Relaxed point defects in In3GaSb4 (P-43m)

Each is one defect in a periodic cell, named by the atoms that it adds and removes. Nearby atoms may have rearranged, and its site needn't be the most stable one. Unless it was free, the lattice is the bulk crystal's, which may come from another functional.

One Sb vacancy (Ga6In18Sb23, charge -3), relaxed in r2SCAN+rVV10:
47
Lattice="6.4177 -6.4177 6.4177 6.4177 -6.4177 -6.4177 6.4177 12.8353 0" pbc="T T T"
Ga 6.744 -6.126 -5.737
Sb 11.28 4.837 -4.884
In 9.368 -6.089 -3.962
In 6.765 -3.438 -3.918
In 12.808 -3.215 -3.183
In 9.619 -0.013 -3.186
In 12.854 3.233 -3.201
In 9.668 6.408 -3.212
In 6.303 3.151 -3.097
Sb 8.066 -7.771 -1.794
Sb 5.056 -4.764 -1.799
Sb 11.161 -4.993 -1.746
Sb 7.87 -1.659 -1.718
Sb 14.4 -1.542 -1.546
Sb 11.305 1.551 -1.521
Sb 7.955 4.872 -1.54
Sb 11.416 -11.376 -1.369
Sb 1.442 -1.441 -1.381
Sb 4.684 1.6 -1.335
In 9.648 -9.517 -0.157
In 3.315 -3.196 -0.161
Ga 6.464 -6.361 -0.142
Ga 12.727 -6.435 -0.067
In 9.617 -3.239 -0.136
Ga 6.398 -0.09 -0.076
In 16.002 -3.246 0.04
Ga 6.433 6.433 0.031
Ga 12.847 0 0.054
In 9.622 3.197 0.06
In 2.882 2.91 0.742
Sb 7.975 -4.859 1.534
Sb 11.252 -1.604 1.539
Sb 14.431 1.617 1.517
Sb 4.865 4.868 1.55
Sb 11.342 4.929 1.501
Sb 8.058 8.002 1.526
Sb 11.228 -7.931 1.577
Sb 14.283 -4.894 1.574
Sb 4.91 -1.605 1.562
Sb 7.946 1.471 1.57
In 12.881 3.27 3.235
In 9.567 -6.425 3.3
In 6.422 -3.252 3.302
In 9.583 -0.117 3.295
In 9.71 6.475 3.257
Sb 11.283 1.544 4.855
Sb 8.016 -1.717 5.089

One Sb vacancy (Ga6In18Sb23, charge -1), relaxed in r2SCAN+rVV10:
47
Lattice="6.4177 -6.4177 6.4177 6.4177 -6.4177 -6.4177 6.4177 12.8353 0" pbc="T T T"
Ga 6.231 -5.953 -5.987
Sb 11.195 4.915 -4.829
In 6.442 -3.83 -3.878
In 9.683 -5.91 -3.674
In 9.638 -0.087 -3.188
In 6.378 3.179 -3.191
In 12.853 3.293 -3.23
In 9.545 6.455 -3.155
Sb 7.902 -1.876 -1.857
Sb 8.01 -7.636 -1.836
Sb 11.373 -4.945 -1.57
Sb 4.871 -4.775 -1.635
Sb 11.309 1.56 -1.578
Sb 11.212 -11.192 -1.548
Sb 14.405 -1.51 -1.534
Sb 4.878 1.488 -1.49
Sb 7.933 4.839 -1.51
Sb 1.398 -1.265 -1.286
In 9.536 -9.397 -0.166
Ga 6.492 -0.207 -0.169
Ga 6.411 -6.334 -0.09
In 9.652 -3.247 -0.103
In 3.213 -3.078 -0.056
Ga 12.859 -6.549 0.016
In 16.016 -3.216 0.016
Ga 12.839 0.065 0.047
In 9.637 3.153 0.048
Ga 6.404 6.412 0.027
In 3.238 2.691 0.561
Sb 7.995 -4.87 1.536
Sb 11.275 -1.571 1.523
Sb 7.987 1.38 1.539
Sb 14.392 1.707 1.545
Sb 11.319 4.916 1.508
Sb 7.986 8.017 1.512
Sb 11.262 -8.026 1.583
Sb 14.374 -4.916 1.579
Sb 4.931 -1.527 1.565
Sb 4.903 4.815 1.566
In 6.496 3.177 3.216
In 9.636 6.45 3.183
In 9.587 -6.454 3.282
In 6.491 -3.193 3.269
In 9.619 -0.148 3.335
In 12.849 3.351 3.321
Sb 11.287 1.556 4.881
Sb 8.112 -1.835 5.155

One Sb vacancy (Ga6In18Sb23, charge -2, atomic moments summing to 0.5 μB), relaxed in r2SCAN+rVV10:
47
Lattice="6.4177 -6.4177 6.4177 6.4177 -6.4177 -6.4177 6.4177 12.8353 0" pbc="T T T"
Ga 6.428 -6.036 -5.953
Sb 11.214 4.883 -4.862
In 6.68 -3.699 -3.974
In 9.629 -5.992 -3.721
In 9.637 -0.051 -3.17
In 12.845 3.278 -3.231
In 9.608 6.45 -3.174
In 6.34 3.165 -3.137
Sb 8.024 -7.686 -1.819
Sb 7.888 -1.772 -1.791
Sb 4.978 -4.737 -1.739
Sb 11.304 -4.947 -1.599
Sb 14.4 -1.52 -1.54
Sb 11.312 1.57 -1.549
Sb 17.687 1.564 -1.495
Sb 7.945 4.861 -1.523
Sb 1.416 -1.357 -1.35
Sb 4.779 1.539 -1.407
In 9.584 -9.437 -0.165
Ga 6.418 -6.324 -0.123
In 9.629 -3.221 -0.098
In 3.256 -3.139 -0.11
Ga 6.462 -0.149 -0.131
Ga 12.809 -6.514 0.005
In 15.991 -3.234 0.034
Ga 12.842 0.041 0.049
Ga 6.399 6.413 0.026
In 9.623 3.175 0.058
In 3.057 2.749 0.674
Sb 7.985 -4.866 1.536
Sb 11.27 -1.575 1.543
Sb 14.411 1.668 1.527
Sb 11.327 4.927 1.497
Sb 8.001 8.009 1.509
Sb 11.263 -8.008 1.596
Sb 14.332 -4.914 1.596
Sb 4.932 -1.568 1.556
Sb 7.963 1.424 1.56
Sb 4.869 4.828 1.562
In 6.448 3.193 3.229
In 9.65 6.458 3.194
In 9.586 -6.446 3.278
In 6.458 -3.224 3.283
In 9.595 -0.136 3.327
In 12.856 3.305 3.271
Sb 11.273 1.554 4.873
Sb 8.067 -1.794 5.137

One Sb vacancy (Ga6In18Sb23, charge -4, atomic moments summing to 0.5 μB), relaxed in r2SCAN+rVV10:
47
Lattice="6.4177 -6.4177 6.4177 6.4177 -6.4177 -6.4177 6.4177 12.8353 0" pbc="T T T"
Ga 6.849 -6.028 -5.836
Sb 11.347 4.906 -4.909
In 9.213 -5.997 -3.848
In 6.854 -3.599 -3.821
In 12.77 -3.205 -3.183
In 9.614 -0.05 -3.191
In 12.845 3.249 -3.189
In 9.689 6.401 -3.194
In 6.344 3.144 -3.136
Sb 8.06 -7.823 -1.701
Sb 11.152 -4.984 -1.709
Sb 5.028 -4.785 -1.714
Sb 7.85 -1.655 -1.685
Sb 14.397 -1.546 -1.551
Sb 11.295 1.539 -1.529
Sb 7.954 4.872 -1.541
Sb 11.418 -11.355 -1.419
Sb 1.487 -1.452 -1.429
Sb 4.722 1.598 -1.398
In 9.679 -9.539 -0.107
Ga 6.445 -6.396 -0.085
Ga 12.734 -6.438 -0.062
In 3.311 -3.181 -0.114
In 9.608 -3.223 -0.112
Ga 6.383 -0.076 -0.061
In 16.05 -3.21 0.049
Ga 12.853 0.001 0.045
In 9.623 3.201 0.047
Ga 6.403 6.413 0.046
In 2.796 2.829 0.575
Sb 14.331 -4.892 1.546
Sb 11.264 -1.585 1.544
Sb 14.445 1.589 1.528
Sb 4.802 4.809 1.495
Sb 11.322 4.899 1.547
Sb 8.017 8.008 1.522
Sb 11.332 -8.007 1.608
Sb 7.973 -4.863 1.552
Sb 4.828 -1.503 1.599
Sb 7.93 1.509 1.561
In 9.627 -6.456 3.243
In 6.383 -3.201 3.239
In 12.908 3.248 3.241
In 9.571 -0.077 3.259
In 9.682 6.495 3.252
Sb 11.287 1.544 4.85
Sb 7.997 -1.672 5.013

One Ga vacancy (Ga5In18Sb24, charge -3), relaxed in r2SCAN+rVV10:
47
Lattice="6.4177 -6.4177 6.4177 6.4177 -6.4177 -6.4177 6.4177 12.8353 0" pbc="T T T"
Sb 7.794 -5.014 -5.023
Sb 11.461 5.014 -5.027
In 9.541 -6.326 -3.277
In 6.498 -3.273 -3.265
In 12.761 3.274 -3.267
In 9.712 6.318 -3.278
In 12.853 -3.187 -3.179
In 9.627 -0.001 -3.197
In 6.398 3.185 -3.179
Sb 7.978 -7.974 -1.561
Sb 11.283 -4.882 -1.557
Sb 7.969 4.88 -1.555
Sb 11.276 7.972 -1.567
Sb 7.948 -1.553 -1.54
Sb 14.444 -1.532 -1.547
Sb 4.807 1.528 -1.55
Sb 11.308 1.553 -1.543
In 9.702 -9.7 -0.135
In 9.549 9.693 -0.139
Ga 12.82 -6.451 0.01
In 9.613 -3.229 0.009
Ga 6.373 -0.007 0.008
Ga 12.877 0.007 0.009
In 9.638 3.223 0.009
Ga 12.833 6.418 -0.015
Ga 6.428 6.451 0.005
In 16.118 -3.152 0.103
In 3.135 3.147 0.103
Sb 14.379 -4.866 1.543
Sb 4.814 -1.555 1.542
Sb 11.291 -1.547 1.549
Sb 7.96 1.544 1.55
Sb 14.437 1.552 1.547
Sb 4.874 4.865 1.542
Sb 7.985 8.001 1.548
Sb 11.267 -8.006 1.55
Sb 7.951 -4.872 1.578
Sb 11.3 4.869 1.576
In 9.545 -6.548 3.245
In 6.286 -3.261 3.241
In 9.622 -0.004 3.238
In 12.963 3.258 3.243
In 9.703 6.54 3.243
Sb 7.95 -1.588 4.863
Sb 11.297 1.584 4.857
Sb 5.063 -5.048 5.018
Sb 14.185 5.044 5.022

One Ga vacancy (Ga5In18Sb24, charge -2, atomic moments summing to 0.5 μB), relaxed in r2SCAN+rVV10:
47
Lattice="6.4177 -6.4177 6.4177 6.4177 -6.4177 -6.4177 6.4177 12.8353 0" pbc="T T T"
Sb 7.807 -5.023 -4.986
Sb 11.453 5.026 -4.995
In 9.559 -6.378 -3.263
In 6.455 -3.268 -3.262
In 12.791 3.267 -3.267
In 9.698 6.352 -3.267
In 12.853 -3.186 -3.186
In 9.628 -0.002 -3.189
In 6.4 3.185 -3.187
Sb 11.277 -4.877 -1.567
Sb 14.43 -1.513 -1.556
Sb 4.821 1.511 -1.561
Sb 7.973 4.872 -1.561
Sb 11.273 7.967 -1.552
Sb 7.972 -7.973 -1.548
Sb 7.944 -1.564 -1.545
Sb 11.312 1.563 -1.547
In 9.539 9.685 -0.151
In 9.706 -9.692 -0.144
Ga 6.416 -6.416 -0.003
Ga 12.816 -6.438 0.009
In 9.619 -3.22 0.01
Ga 6.372 -0.023 0.014
Ga 12.877 0.024 0.017
In 3.139 3.139 0.048
In 9.636 3.216 0.01
Ga 6.433 6.437 0.005
In 16.113 -3.142 0.057
Sb 11.26 -7.996 1.543
Sb 14.394 -4.857 1.542
Sb 4.809 -1.583 1.538
Sb 11.298 -1.54 1.549
Sb 7.955 1.539 1.549
Sb 14.443 1.575 1.55
Sb 4.857 4.852 1.539
Sb 7.988 7.991 1.542
Sb 7.957 -4.871 1.578
Sb 11.3 4.869 1.579
In 9.539 -6.55 3.242
In 6.299 -3.271 3.241
In 9.625 -0.002 3.235
In 12.957 3.27 3.246
In 9.71 6.541 3.24
Sb 7.933 -1.581 4.862
Sb 11.315 1.583 4.863
Sb 7.769 -7.767 5.044
Sb 5.06 -5.057 5.035

One In vacancy (Ga6In17Sb24, charge -3), loosely relaxed in r2SCAN+rVV10:
47
Lattice="6.4177 -6.4177 6.4177 6.4177 -6.4177 -6.4177 6.4177 12.8353 0" pbc="T T T"
Ga 6.524 -6.345 -6.359
Sb 11.299 4.901 -4.868
Sb 7.692 -4.636 -4.653
In 9.522 -6.334 -3.33
In 12.789 -3.242 -3.2
In 12.862 3.227 -3.202
In 9.525 -0.098 -3.111
In 9.731 6.514 -3.111
Sb 5.141 -4.661 -1.763
Sb 7.705 -1.754 -1.756
Sb 14.38 -1.562 -1.551
Sb 11.285 1.522 -1.563
Sb 7.972 4.896 -1.561
Sb 11.297 -11.29 -1.529
Sb 8 -7.945 -1.529
Sb 11.228 -4.905 -1.537
Sb 1.617 -1.514 -1.532
Sb 4.841 1.521 -1.529
Ga 6.366 -6.333 -0.071
In 3.326 -3.296 -0.104
In 9.518 -3.13 -0.104
Ga 6.479 -0.084 -0.068
In 16.045 -3.212 0.039
Ga 12.857 0.022 0.025
In 9.629 3.209 -0.003
Ga 6.398 6.398 0.025
In 9.735 -9.516 0.065
Ga 12.731 -6.496 0.058
In 3.107 3.089 0.069
Sb 7.998 -4.886 1.542
Sb 11.272 -1.56 1.515
Sb 4.845 -1.533 1.539
Sb 7.958 1.533 1.537
Sb 11.304 4.887 1.533
Sb 7.986 7.978 1.517
Sb 14.371 -4.902 1.553
Sb 14.447 1.569 1.553
Sb 4.809 4.849 1.551
Sb 11.566 -8.207 1.765
In 9.738 -6.508 3.088
In 6.421 -3.209 3.194
In 12.81 -3.226 3.218
In 9.622 -0.016 3.209
In 12.887 3.247 3.219
In 9.634 6.429 3.207
Sb 7.965 -1.552 4.893
Sb 11.295 1.561 4.863

One In vacancy (Ga6In17Sb24, charge -2, atomic moments summing to 0.5 μB), relaxed in r2SCAN+rVV10:
47
Lattice="6.4177 -6.4177 6.4177 6.4177 -6.4177 -6.4177 6.4177 12.8353 0" pbc="T T T"
Ga 6.523 -6.349 -6.367
Sb 11.318 4.893 -4.874
Sb 7.665 -4.644 -4.65
In 9.503 -6.336 -3.324
In 12.789 -3.249 -3.203
In 9.503 -0.109 -3.16
In 12.862 3.21 -3.197
In 9.753 6.528 -3.155
Sb 5.174 -4.668 -1.712
Sb 7.669 -1.744 -1.709
Sb 14.374 -1.565 -1.553
Sb 11.262 1.502 -1.568
Sb 7.995 4.914 -1.564
Sb 8.008 -7.963 -1.521
Sb 11.227 -4.92 -1.546
Sb 1.623 -1.502 -1.539
Sb 4.832 1.548 -1.524
Sb 17.715 1.535 -1.532
In 3.321 -3.269 -0.101
In 9.519 -3.173 -0.103
Ga 12.748 -6.487 0.046
Ga 6.408 -6.359 -0.045
In 16.049 -3.21 0.032
Ga 6.419 -0.059 -0.045
Ga 12.853 0.016 0.016
In 9.629 3.206 -0.004
Ga 6.402 6.403 0.015
In 9.762 -9.532 0.072
In 3.083 3.103 0.075
Sb 14.358 -4.887 1.544
Sb 11.259 -1.563 1.501
Sb 7.956 1.526 1.529
Sb 14.439 1.581 1.548
Sb 4.817 4.839 1.544
Sb 11.302 4.887 1.528
Sb 7.991 7.976 1.508
Sb 8.004 -4.893 1.56
Sb 4.831 -1.532 1.558
Sb 11.601 -8.183 1.768
In 9.757 -6.502 3.096
In 6.42 -3.209 3.202
In 12.814 -3.206 3.221
In 9.629 -0.012 3.202
In 12.888 3.255 3.22
In 9.625 6.423 3.202
Sb 7.969 -1.544 4.885
Sb 11.301 1.563 4.858

One interstitial Sb atom (Ga6In18Sb25, charge +1), relaxed in r2SCAN+rVV10:
49
Lattice="6.4177 -6.4177 6.4177 6.4177 -6.4177 -6.4177 6.4177 12.8353 0" pbc="T T T"
Sb 5.75 -5.654 -5.114
Sb 8.096 1.609 -4.836
Sb 8.294 -4.679 -4.378
Sb 11.188 4.634 -4.414
In 12.881 -3.165 -3.164
In 9.661 0.008 -3.163
In 6.486 3.225 -3.191
In 9.809 -6.542 -2.956
In 6.512 -2.997 -2.964
In 13.034 3.097 -2.987
In 9.491 6.374 -2.966
Sb 4.878 1.559 -1.618
Sb 4.87 -4.807 -1.507
Sb 11.428 -4.844 -1.453
Sb 14.432 -1.504 -1.526
Sb 11.346 1.481 -1.48
Sb 8.059 -8.003 -1.361
Sb 8.041 -1.371 -1.351
Sb 7.869 4.827 -1.361
In 9.838 -9.771 0.016
Ga 6.419 -6.366 0.001
In 9.719 -3.173 0.008
In 16.142 -3.141 -0.021
Ga 6.424 0.197 0.034
In 3.221 3.151 -0.017
In 9.68 3.17 0.005
Ga 6.264 6.419 0.019
Ga 12.99 -6.363 0.057
In 3.223 -3.162 0.083
Ga 12.871 -0.04 0.055
Sb 7.85 7.996 1.45
Sb 11.468 -7.999 1.505
Sb 8.041 -4.851 1.488
Sb 4.891 -1.397 1.491
Sb 14.498 1.449 1.53
Sb 11.342 4.846 1.502
Sb 11.348 -1.552 1.604
Sb 8.001 1.611 1.614
Sb 4.824 4.832 1.592
In 9.75 -6.431 3.044
In 6.577 -3.011 2.994
In 9.466 6.318 2.952
In 12.893 3.122 3.08
In 9.643 -0.005 3.209
Sb 4.669 -4.635 4.233
Sb 8.126 -8.068 4.633
Sb 11.301 1.582 4.819
Sb 8.012 -1.543 4.899
Ga 6.364 -6.297 5.334

One interstitial Sb atom (Ga6In18Sb25, charge +3), relaxed in r2SCAN+rVV10:
49
Lattice="6.4177 -6.4177 6.4177 6.4177 -6.4177 -6.4177 6.4177 12.8353 0" pbc="T T T"
Sb 8.048 -4.849 -4.917
Sb 11.346 4.85 -4.919
Sb 4.934 -4.78 -4.749
In 9.726 -6.392 -3.231
In 9.729 0.053 -3.229
In 6.443 3.16 -3.221
In 12.883 3.172 -3.236
In 9.507 6.211 -3.069
In 6.703 -2.994 -3.014
Sb 7.907 -7.842 -1.682
Sb 4.932 -4.868 -1.587
Sb 14.417 -1.569 -1.587
Sb 11.345 -4.887 -1.517
Sb 4.917 1.507 -1.535
Sb 11.375 1.561 -1.521
Sb 8.184 -1.38 -1.372
Sb 7.9 4.728 -1.407
In 9.518 -9.487 -0.199
Ga 0.185 -0.14 -0.156
In 16.051 -3.219 -0.061
In 3.28 3.271 -0.082
Ga 6.473 -6.406 0.021
Ga 12.956 -6.438 -0.045
In 3.254 -3.208 -0.003
Ga 12.915 -0.048 -0.041
In 9.746 -3.218 0.061
Ga 6.452 0.041 0.076
In 9.708 3.168 0.058
Ga 6.442 6.413 0.056
Sb 11.37 -8.005 1.508
Sb 8.019 -4.864 1.539
Sb 14.439 -4.878 1.545
Sb 4.921 -1.575 1.539
Sb 14.478 1.518 1.512
Sb 11.345 4.892 1.545
Sb 8.043 7.955 1.535
Sb 11.392 -1.522 1.573
Sb 8.022 1.553 1.599
Sb 4.906 4.845 1.574
In 9.7 -6.42 3.173
In 6.501 -3.189 3.21
In 9.723 0.026 3.202
In 6.447 3.185 3.218
In 12.864 3.159 3.158
In 9.659 6.389 3.216
Sb 8.096 -8.07 4.737
Sb 8.049 -1.523 4.811
Sb 4.937 -4.876 4.86
Sb 11.369 1.544 4.892

One interstitial Sb atom (Ga6In18Sb25, charge -1), relaxed in r2SCAN+rVV10:
49
Lattice="6.4177 -6.4177 6.4177 6.4177 -6.4177 -6.4177 6.4177 12.8353 0" pbc="T T T"
Sb 11.258 4.75 -5.011
Sb 8.037 1.532 -4.737
Sb 6.94 -5.762 -4.365
Sb 9.05 -3.717 -4.039
In 9.553 -6.468 -3.219
In 12.68 -3.114 -3.157
In 6.461 3.268 -3.174
In 9.789 6.364 -3.208
In 6.437 -3.03 -3.084
In 9.726 -0.041 -3.134
In 12.81 3.294 -3.146
Sb 4.946 -4.851 -1.477
Sb 11.329 -4.948 -1.474
Sb 14.359 -1.536 -1.548
Sb 4.922 1.571 -1.542
Sb 11.341 1.559 -1.479
Sb 8.033 4.936 -1.533
Sb 8.028 -8.02 -1.405
Sb 7.954 -1.359 -1.349
In 3.282 3.372 -0.187
In 15.953 -3.308 -0.063
In 3.266 -3.183 0.026
In 9.654 -3.198 -0.027
Ga 12.895 0.009 0.045
In 9.646 3.24 0.006
Ga 6.566 6.58 -0.017
Ga 6.492 -6.397 0.074
Ga 12.926 -6.338 0.103
In 16.106 3.103 0.066
Ga 6.492 0.222 0.16
Sb 4.978 5.039 1.42
Sb 11.366 -7.984 1.509
Sb 11.317 -1.549 1.542
Sb 4.874 -1.423 1.511
Sb 11.314 4.894 1.549
Sb 8.01 -4.811 1.601
Sb 14.459 1.471 1.615
Sb 7.997 8.1 1.606
Sb 7.994 1.74 1.695
In 12.856 3.18 3.138
In 9.725 -6.407 3.156
In 6.379 -3.128 3.167
In 9.656 0.021 3.175
In 9.589 6.413 3.164
Sb 8.082 -8.056 4.725
Sb 7.924 -1.455 4.829
Sb 11.326 1.56 4.837
Sb 11.273 7.967 4.76
Ga 12.838 6.287 6.101

One interstitial Sb atom (Ga6In18Sb25, charge -3), loosely relaxed in r2SCAN+rVV10:
49
Lattice="6.4177 -6.4177 6.4177 6.4177 -6.4177 -6.4177 6.4177 12.8353 0" pbc="T T T"
Ga 12.878 6.259 -6.256
Sb 7.972 -4.854 -4.791
Sb 11.209 -1.559 -4.727
Sb 11.202 4.841 -4.749
In 9.648 -6.44 -3.171
In 6.331 -3.325 -3.131
In 12.769 -3.288 -3.127
In 9.573 0.046 -3.124
In 12.725 3.179 -3.096
In 9.551 6.46 -3.149
Sb 7.786 -1.476 -1.588
Sb 7.758 4.969 -1.589
Sb 14.324 -1.545 -1.541
Sb 14.315 4.886 -1.547
Sb 11.258 -4.932 -1.409
Sb 17.701 1.392 -1.37
Sb 11.138 1.631 -1.409
Sb 11.138 7.981 -1.425
Sb 6.086 2.576 -1.092
Sb 3.8 0.331 -1.05
Ga 12.98 -6.625 -0.111
In 9.465 -3.122 -0.059
In 3.358 3.1 -0.102
In 15.981 3.193 -0.054
In 16.028 -3.18 -0.023
Ga 12.79 0.053 -0.027
Ga 12.724 6.377 -0.003
Ga 6.3 0.014 0.068
In 9.379 3.335 0.066
In 9.448 9.695 0.091
Ga 6.46 6.397 0.216
Sb 11.375 -8.129 1.425
Sb 14.443 -4.974 1.414
Sb 11.255 -1.507 1.448
Sb 7.877 -4.929 1.463
Sb 14.337 1.564 1.546
Sb 11.245 4.81 1.583
Sb 4.885 -1.705 1.71
Sb 7.989 1.472 1.709
Sb 7.947 7.982 1.734
In 10.238 -5.877 2.6
In 12.151 -3.894 2.572
In 6.373 -3.446 3.306
In 9.742 -0.019 3.288
In 12.77 3.145 3.271
In 9.658 6.38 3.276
Sb 8.072 -1.736 4.746
Sb 14.332 4.91 4.8
Sb 11.338 1.497 5.021

One interstitial Sb atom (Ga6In18Sb25, charge +2, atomic moments summing to 0.5 μB), loosely relaxed in r2SCAN+rVV10:
49
Lattice="6.4177 -6.4177 6.4177 6.4177 -6.4177 -6.4177 6.4177 12.8353 0" pbc="T T T"
Sb 8.044 -4.833 -4.891
Sb 11.344 4.763 -4.887
Sb 4.825 -4.786 -4.587
In 9.721 -6.396 -3.245
In 9.712 0.051 -3.223
In 12.911 3.123 -3.232
In 6.44 3.159 -3.22
In 6.666 -2.953 -3.103
In 9.512 6.117 -3.079
Sb 7.947 -7.89 -1.669
Sb 4.948 -4.889 -1.573
Sb 11.35 -4.844 -1.579
Sb 14.454 -1.577 -1.59
Sb 4.902 1.526 -1.53
Sb 11.392 1.526 -1.515
Sb 8.145 -1.394 -1.395
Sb 7.883 4.716 -1.38
In 9.603 -9.471 -0.137
Ga 12.942 -6.334 -0.051
In 16.098 -3.256 -0.08
In 3.251 -3.187 -0.056
In 3.257 3.271 -0.068
Ga 6.492 -6.446 0.014
In 9.716 -3.239 0.024
Ga 0.128 -0.104 -0.038
Ga 12.921 -0.084 -0.036
In 9.727 3.149 0.049
Ga 6.436 6.446 0.049
Ga 6.44 0.046 0.07
Sb 11.395 -7.878 1.483
Sb 7.997 -4.86 1.537
Sb 14.463 -4.843 1.537
Sb 4.919 -1.583 1.533
Sb 11.372 -1.561 1.547
Sb 14.482 1.495 1.508
Sb 4.893 4.879 1.546
Sb 11.364 4.861 1.548
Sb 8.083 7.95 1.515
Sb 8.022 1.551 1.591
In 9.699 -6.395 3.163
In 6.483 -3.197 3.226
In 9.707 -0.017 3.182
In 6.457 3.237 3.178
In 12.92 3.166 3.171
In 9.698 6.398 3.212
Sb 8.062 -7.993 4.769
Sb 8.016 -1.504 4.834
Sb 11.379 1.52 4.83
Sb 4.938 -4.878 4.89

One interstitial Sb atom (Ga6In18Sb25, charge -2, atomic moments summing to 0.5 μB), loosely relaxed in r2SCAN+rVV10:
49
Lattice="6.4177 -6.4177 6.4177 6.4177 -6.4177 -6.4177 6.4177 12.8353 0" pbc="T T T"
Sb 7.983 -4.863 -4.804
Sb 11.239 4.841 -4.791
Sb 11.252 -1.496 -4.684
In 9.641 -6.449 -3.17
In 9.547 6.432 -3.205
In 6.311 -3.33 -3.145
In 12.776 -3.297 -3.129
In 9.531 0.061 -3.115
In 12.731 3.186 -3.114
Sb 7.777 -1.504 -1.578
Sb 7.729 4.963 -1.601
Sb 14.326 -1.548 -1.547
Sb 14.316 4.875 -1.543
Sb 11.252 -4.934 -1.426
Sb 17.694 1.388 -1.386
Sb 11.147 1.623 -1.437
Sb 11.138 7.937 -1.447
Sb 6.104 2.557 -1.032
Sb 3.796 0.485 -0.919
Ga 12.946 -6.614 -0.102
In 9.481 -3.129 -0.056
In 16.034 -3.174 -0.031
Ga 12.787 0.048 -0.041
In 3.326 3.249 0.022
In 15.987 3.188 -0.048
In 9.405 3.333 0.025
Ga 12.733 6.36 0.007
In 9.456 9.658 0.055
Ga 6.497 12.68 0.097
Ga 6.275 -0.12 0.162
Ga 6.447 6.436 0.181
Sb 11.352 -8.11 1.447
Sb 14.435 -4.972 1.397
Sb 11.266 -1.519 1.441
Sb 7.898 -4.932 1.463
Sb 14.325 1.56 1.53
Sb 11.239 4.803 1.587
Sb 7.96 1.478 1.652
Sb 7.945 7.986 1.713
Sb 4.851 -1.784 1.754
In 12.18 -3.888 2.611
In 10.218 -5.878 2.693
In 9.72 -0.031 3.241
In 6.412 -3.477 3.323
In 12.788 3.155 3.271
In 9.646 6.379 3.261
Sb 8.007 -7.911 4.74
Sb 8.051 -1.708 4.752
Sb 11.308 1.501 4.978

One interstitial In atom (Ga12In37Sb48, charge +3), relaxed in r2SCAN+rVV10:
97
Lattice="6.4177 12.8353 6.4177 6.4177 6.4177 -12.8353 -6.4177 12.8353 -6.4177" pbc="T T T"
Sb 1.47 20.869 -17.651
In 3.208 12.822 -16.022
In 3.221 19.272 -15.915
Sb 1.526 17.681 -14.36
Sb 4.849 14.341 -14.32
Sb 4.914 20.832 -14.334
Sb 4.877 27.214 -14.321
Ga 6.448 12.828 -12.79
In 3.224 16.06 -12.802
Ga 6.424 19.241 -12.79
Ga 0.023 19.26 -12.822
In 3.213 22.454 -12.8
Ga 6.429 25.633 -12.806
Sb 4.853 11.302 -11.302
Sb 1.557 14.353 -11.303
Sb 7.97 14.404 -11.274
Sb 4.876 17.714 -11.259
Sb -1.596 17.751 -11.327
Sb 1.543 20.804 -11.275
Sb 7.963 20.812 -11.28
Sb 4.867 24.128 -11.266
Sb 7.929 27.201 -11.238
In 0.124 16.192 -9.776
In 0.02 9.613 -9.604
In 3.239 12.866 -9.599
In 6.428 16.051 -9.605
In 3.217 19.27 -9.616
In 9.595 19.262 -9.6
In 0.009 22.46 -9.61
In 6.41 22.451 -9.619
In 3.202 25.672 -9.622
In 6.39 28.865 -9.593
In 6.305 9.777 -9.464
Sb 4.866 7.934 -7.95
Sb 1.59 11.276 -7.98
Sb -1.454 14.45 -8
Sb 4.878 20.802 -7.95
Sb 11.258 20.829 -7.97
Sb 1.55 24.13 -7.962
Sb 7.949 24.122 -7.963
Sb 8.014 11.337 -7.918
Sb 4.902 14.391 -7.943
Sb 1.57 17.713 -7.938
Sb 7.954 17.719 -7.945
Sb 4.86 27.2 -7.945
In 3.248 9.642 -6.401
In -3.207 12.834 -6.423
Ga 0.141 12.833 -6.389
Ga 6.427 12.844 -6.384
In 3.25 16.049 -6.405
In 9.601 16.048 -6.407
In -3.192 16.18 -6.403
Ga 0.001 19.244 -6.422
Ga 6.407 19.247 -6.398
Ga 12.708 19.24 -6.401
In 3.214 22.47 -6.434
In 9.599 22.46 -6.407
Ga 6.41 25.651 -6.419
Sb 1.561 7.96 -4.9
Sb 4.893 11.296 -4.854
Sb 7.961 14.393 -4.853
Sb 1.586 20.77 -4.905
Sb 7.951 20.801 -4.869
Sb 4.896 24.094 -4.866
Sb -1.454 11.236 -4.796
Sb 1.586 14.427 -4.836
Sb -1.504 17.739 -4.815
Sb 4.877 17.721 -4.847
Sb 11.25 17.684 -4.827
In -0.133 22.31 -3.356
In 3.203 25.684 -3.32
In -0.02 3.218 -3.194
In 3.221 6.455 -3.183
In 3.243 12.846 -3.208
In 6.416 16.042 -3.195
In 0.03 16.056 -3.167
In 3.208 19.242 -3.187
In 9.597 19.258 -3.197
In 0.129 9.475 -3.044
Sb 1.525 4.904 -1.57
Sb 1.449 24.062 -1.602
Sb 4.886 7.979 -1.527
Sb 1.566 11.333 -1.533
Sb 4.88 14.389 -1.533
Sb 1.569 17.712 -1.513
Sb 7.956 17.708 -1.534
Sb 4.906 20.775 -1.549
In 3.213 9.623 0.008
Ga 6.421 12.819 -0.013
In 3.222 16.025 0.017
In 9.618 16.027 -0.009
Ga 6.42 19.214 0.028
In 3.203 22.336 0.014
Sb 4.845 11.335 1.548
Sb 7.916 14.415 1.533
Sb 4.856 17.711 1.561
In 3.221 6.456 3.218
